Relaxed crystal structures

Li3Ag4F5 (P-3m1), relaxed in r2SCAN:
{"group": "P-3m1", "cell": {"a": 2.925, "c": 18.466}, "sites": [["Li", "1a", 0, 0, 0], ["F", "2d", "1/3", "2/3", 0.0598], ["Ag", "2d", "2/3", "1/3", 0.1581], ["Ag", "2c", 0, 0, 0.2804], ["F", "2d", "1/3", "2/3", 0.3787], ["Li", "2d", "2/3", "1/3", 0.4383], ["F", "1b", 0, 0, 0.5]]}

Ag5BeF4 (P4/n), relaxed in r2SCAN:
{"group": "P4/n", "origin": 2, "cell": {"a": 6.413, "c": 7.263}, "sites": [["Be", "2a", 0.25, 0.75, 0], ["F", "8g", 0.3417, 0.9193, 0.1309], ["Ag", "2c", 0.25, 0.25, 0.3455], ["Ag", "8g", 0.4576, 0.6499, 0.3661]]}

Ag2F (I4/mmm), relaxed in r2SCAN:
{"group": "I4/mmm", "cell": {"a": 2.876, "c": 10.549}, "sites": [["F", "2a", 0, 0, 0], ["Ag", "4e", 0, 0, 0.3462]]}
